Relaxed structures: CuIn2Se3Cl

Films of CuIn2Se3Cl with (010) faces were cut to different thicknesses. Each has the bulk's composition, and bare surfaces. Indices refer to the conventional cell of the ordered crystal (Cm). The in-plane lattice was held at the bulk's, and all atoms relaxed.

CuIn2Se3Cl (Cm), relaxed in PBEsol:
{"group": "Cm", "cell": {"a": 13.33, "b": 4.09, "c": 6.985, "beta": 98.48}, "sites": [["Cl", "2a", 0.3194, 0.5, 0.9606], ["Cu", "2a", 0.4969, 0.5, 0.9997], ["In", "2a", 0.2418, 0.5, 0.2541], ["In", "2a", 0.4984, 0, 0.5134], ["Se", "2a", 0.0468, 0.5, 0.1622], ["Se", "2a", 0.0708, 0, 0.7133], ["Se", "2a", 0.2982, 0, 0.4779]]}

CuIn2Se3Cl (Cm), relaxed in HSE06:
{"group": "Cm", "cell": {"a": 13.591, "b": 4.127, "c": 7.137, "beta": 97.99}, "sites": [["Cl", "2a", 0.3191, 0.5, 0.971], ["Cu", "2a", 0.0011, 0, 0.0025], ["In", "2a", 0.2422, 0.5, 0.2556], ["In", "2a", 0.4961, 0, 0.5098], ["Se", "2a", 0.0514, 0.5, 0.1715], ["Se", "2a", 0.063, 0, 0.7024], ["Se", "2a", 0.2995, 0, 0.4684]]}

The (010) surface of CuIn2Se3Cl (Cm), 4.1 Å film, relaxed in r2SCAN:
14
Lattice="7.065 -0.0291 0 -2.0423 13.3124 0 0 0 15.0449" pbc="T T F"
Cl 6.184 4.421 5.842
Se 1.365 0.584 6.274
Se 4.481 7.968 6.596
Cu 6.088 6.293 7.034
Se 1.6 10.714 7.136
In 0.431 2.86 7.214
In 1.594 13.266 7.272
In 2.615 6.61 7.773
In -0.59 9.516 7.831
Se 2.621 4.057 7.909
Cu 5.067 12.949 8.011
Se 5.502 1.312 8.449
Se 0.344 7.241 8.77
Cl 5.163 11.077 9.203

The (010) surface of CuIn2Se3Cl (Cm), 4.1 Å film, relaxed in PBEsol:
14
Lattice="6.9849 -0.0003 0 -1.9654 13.1845 0 0 0 15.0449" pbc="T T F"
Cl 6.111 4.44 5.812
Se 1.336 0.546 6.278
Se 4.458 7.951 6.593
Cu 6.044 6.274 7.013
In 0.431 2.846 7.184
Se 1.658 10.587 7.179
In 1.644 13.136 7.283
In 2.627 6.543 7.762
Se 2.641 3.994 7.866
In -0.552 9.438 7.86
Cu 5.062 12.866 8.031
Se 5.441 1.358 8.452
Se 0.353 7.139 8.767
Cl 5.128 11.032 9.232

The (010) surface of CuIn2Se3Cl (Cm), 4.1 Å film, relaxed in HSE06:
14
Lattice="7.1375 0.0311 0 -1.9493 13.4498 0 0 0 15.0449" pbc="T T F"
Cl 6.31 4.488 5.833
Se 1.41 0.632 6.322
Se 4.564 8.093 6.639
Cu 6.209 6.409 7.002
Se 1.651 10.874 7.079
In 0.487 2.905 7.204
In 1.731 13.429 7.299
In 2.705 6.704 7.746
In -0.487 9.63 7.841
Se 2.626 4.149 7.966
Cu 5.234 13.134 8.042
Se 5.539 1.368 8.405
Se 0.435 7.357 8.723
Cl 5.335 11.213 9.212

The (010) surface of CuIn2Se3Cl (Cm), 6.1 Å film, relaxed in r2SCAN:
21
Lattice="7.065 -0.0291 0 -2.0423 13.3124 0 0 0 17.0898" pbc="T T F"
Se 3.104 6.308 6.026
Se 1.392 1.178 6.263
Cl -0.438 4.428 6.317
Se 1.438 10.653 6.323
In 1.959 3.78 6.422
In 1.43 13.103 6.883
Cu 5.197 6.194 7.123
Cu 0.661 0.485 8.545
Se 5.148 0.889 8.545
Se 3.4 3.892 8.545
In 2.324 6.417 8.545
Se -0.291 7.363 8.545
In 0.301 10.001 8.545
Cl -1.719 11.44 8.545
Cu 5.197 6.194 9.967
In 1.43 13.103 10.206
In 1.959 3.78 10.668
Se 1.392 1.178 10.826
Cl -0.438 4.428 10.773
Se 1.438 10.653 10.767
Se 3.104 6.308 11.064

The (010) surface of CuIn2Se3Cl (Cm), 6.1 Å film, relaxed in PBEsol:
21
Lattice="6.9849 -0.0003 0 -1.9654 13.1845 0 0 0 17.0898" pbc="T T F"
Se 3.08 6.286 6.036
Se 1.377 1.198 6.308
Se 1.459 10.552 6.333
Cl -0.425 4.361 6.368
In 2.003 3.778 6.471
In 1.485 12.993 6.916
Cu 5.119 6.039 7.19
Cu 0.65 0.48 8.545
Se 5.133 0.964 8.545
Se 3.548 3.93 8.545
In 2.277 6.4 8.545
Se -0.322 7.278 8.545
In 0.307 9.914 8.545
Cl 5.286 11.365 8.545
Cu 5.119 6.039 9.899
In 1.485 12.993 10.174
In 2.003 3.778 10.619
Cl -0.425 4.361 10.722
Se 1.377 1.198 10.782
Se 1.459 10.552 10.757
Se 3.08 6.286 11.054

The (010) surface of CuIn2Se3Cl (Cm), 6.1 Å film, relaxed in HSE06:
21
Lattice="7.1375 0.0311 0 -1.9493 13.4498 0 0 0 17.0898" pbc="T T F"
Se 3.19 6.351 6.047
Cl -0.316 4.528 6.14
Se 1.432 1.247 6.205
Se 1.492 10.781 6.312
In 2.022 3.829 6.4
In 1.489 13.231 6.86
Cu 5.378 6.375 7.028
Cu 0.683 0.545 8.545
Se 5.081 0.846 8.545
Se 3.391 3.93 8.545
In 2.38 6.461 8.545
Se -0.194 7.459 8.545
In 0.39 10.113 8.545
Cl -1.594 11.596 8.545
Cu 5.378 6.375 10.062
In 1.489 13.231 10.229
In 2.022 3.829 10.69
Se 1.492 10.781 10.778
Se 1.432 1.247 10.884
Cl -0.316 4.528 10.949
Se 3.19 6.351 11.042

The (010) surface of CuIn2Se3Cl (Cm), 8.2 Å film, relaxed in r2SCAN:
28
Lattice="7.065 -0.0291 0 -2.0423 13.3124 0 0 0 19.1347" pbc="T T F"
Se 1.548 10.685 5.933
Se 1.186 0.8 6.03
Se 3.751 7.19 6.256
Cl 6.28 4.25 6.689
In 1.352 13.026 6.816
Cu 5.676 6.48 7.227
In 1 2.879 7.489
In 0.406 9.912 8.047
Cu 0.235 0.249 8.214
Se 4.952 0.916 8.409
Cl 5.324 11.079 8.408
In 2.784 6.702 8.472
Se 0.174 7.404 8.726
Se 2.774 4.014 8.916
Se 1.753 10.67 10.219
Se 1.195 0.747 10.408
In 3.805 0.046 10.662
Cl 6.345 4.423 10.727
Se 3.931 7.572 10.726
Cu -0.786 6.905 10.921
In 1.427 3.255 11.088
In -0.021 9.535 11.646
Cu 4.655 13.136 11.908
In 2.373 6.37 12.319
Cl 5.259 10.906 12.445
Se 4.772 0.534 12.878
Se 0.165 7.456 13.104
Se 2.569 4.029 13.201

The (010) surface of CuIn2Se3Cl (Cm), 8.2 Å film, relaxed in PBEsol:
28
Lattice="6.9849 -0.0003 0 -1.9654 13.1845 0 0 0 19.1347" pbc="T T F"
Se 1.636 10.576 5.942
Se 1.155 0.798 6.009
Se 3.753 7.265 6.338
Cl 6.155 4.218 6.784
In 1.39 12.92 6.805
Cu 5.615 6.365 7.255
In 0.966 2.801 7.582
In 0.487 9.843 8.059
Cu 0.241 0.219 8.193
Se 4.909 0.956 8.389
Cl 5.319 11.04 8.412
In 2.763 6.651 8.519
Se 0.163 7.343 8.747
Se 2.81 3.972 8.902
Se 1.827 10.564 10.233
Se 1.145 0.751 10.387
In 3.746 0.059 10.616
Cl 6.302 4.448 10.722
Se 3.926 7.549 10.746
Cu -0.742 6.811 10.941
In 1.47 3.251 11.076
In -0.016 9.393 11.553
Cu 4.633 12.957 11.879
In 2.373 6.328 12.329
Cl 5.172 10.81 12.351
Se 4.735 0.672 12.797
Se 0.172 7.39 13.126
Se 2.618 3.983 13.192

The (010) surface of CuIn2Se3Cl (Cm), 10.2 Å film, relaxed in r2SCAN:
35
Lattice="7.065 -0.0291 0 -2.0423 13.3124 0 0 0 21.1796" pbc="T T F"
Cl -0.308 4.479 5.921
Se 3.326 6.147 6.124
Se 1.381 1.182 6.176
Se 1.543 10.696 6.341
In 2.002 3.773 6.471
Cu 5.501 6.104 6.96
In 1.322 13.112 6.987
Cu 0.398 0.219 8.213
Cl 5.17 11.106 8.306
In 0.244 9.941 8.398
Se 5.104 0.955 8.482
Se -0.145 7.328 8.479
In 2.429 6.532 8.579
Se 2.723 3.935 8.919
In 3.871 0.026 10.59
Se 1.218 0.487 10.59
In 0.986 3.036 10.59
Cl 6.004 4.258 10.59
Cu 5.871 6.849 10.59
Se 3.647 7.677 10.59
Se 1.557 10.668 10.59
Se 2.723 3.935 12.261
In 2.429 6.532 12.6
Se 5.104 0.955 12.697
Se -0.145 7.328 12.701
In 0.244 9.941 12.781
Cl 5.17 11.106 12.874
Cu 0.398 0.219 12.967
Cu 5.501 6.104 14.219
In 1.322 13.112 14.193
In 2.002 3.773 14.709
Se 1.543 10.696 14.838
Se 1.381 1.182 15.003
Se 3.326 6.147 15.056
Cl -0.308 4.479 15.259

The (010) surface of CuIn2Se3Cl (Cm), 10.2 Å film, relaxed in PBEsol:
35
Lattice="6.9849 -0.0003 0 -1.9654 13.1845 0 0 0 21.1796" pbc="T T F"
Cl -0.312 4.438 5.957
Se 3.294 6.129 6.142
Se 1.332 1.184 6.211
Se 1.6 10.599 6.373
In 1.999 3.755 6.514
Cu 5.451 6.068 6.969
In 1.342 13 7.05
Cu 0.403 0.217 8.235
Cl 5.143 11.064 8.303
In 0.281 9.847 8.41
Se 5.067 1.001 8.503
Se -0.156 7.245 8.5
In 2.415 6.48 8.604
Se 2.794 3.896 8.942
In 3.842 0.022 10.59
Se 1.195 0.468 10.59
In 1.025 3.018 10.59
Cl 5.954 4.271 10.59
Cu 5.813 6.718 10.59
Se 3.642 7.646 10.59
Se 1.621 10.541 10.59
Se 2.794 3.896 12.238
In 2.415 6.48 12.576
Se 5.067 1.001 12.677
Se -0.156 7.245 12.68
In 0.281 9.847 12.77
Cu 0.403 0.217 12.945
Cl 5.143 11.064 12.876
In 1.342 13 14.129
Cu 5.451 6.068 14.21
In 1.999 3.755 14.666
Se 1.6 10.599 14.806
Se 1.332 1.184 14.969
Se 3.294 6.129 15.037
Cl -0.312 4.438 15.222

The (010) surface of CuIn2Se3Cl (Cm), 10.2 Å film, relaxed in HSE06:
35
Lattice="7.1375 0.0311 0 -1.9493 13.4498 0 0 0 21.1796" pbc="T T F"
Cl -0.188 4.552 5.823
Se 1.457 1.26 6.148
Se 3.399 6.179 6.154
Se 1.643 10.854 6.328
In 2.06 3.835 6.485
Cu 5.651 6.224 6.92
In 1.451 13.274 6.947
Cu 0.35 0.25 8.194
Cl 5.361 11.283 8.276
In 0.351 10.07 8.38
Se 5.08 0.958 8.501
Se -0.047 7.459 8.452
In 2.484 6.587 8.588
Se 2.749 3.997 8.932
Se 1.224 0.519 10.59
In 1.024 3.06 10.59
Cl 6.121 4.302 10.59
Cu 6.008 7.131 10.59
Se 3.677 7.754 10.59
Se 1.64 10.791 10.59
In 1.906 13.45 10.59
Se 2.749 3.997 12.248
In 2.484 6.587 12.591
Se 5.08 0.958 12.679
Se -0.047 7.459 12.728
In 0.351 10.07 12.8
Cl 5.361 11.283 12.903
Cu 0.35 0.25 12.985
In 1.451 13.274 14.233
Cu 5.651 6.224 14.26
In 2.06 3.835 14.694
Se 1.643 10.854 14.852
Se 1.457 1.26 15.032
Se 3.399 6.179 15.025
Cl -0.188 4.552 15.357
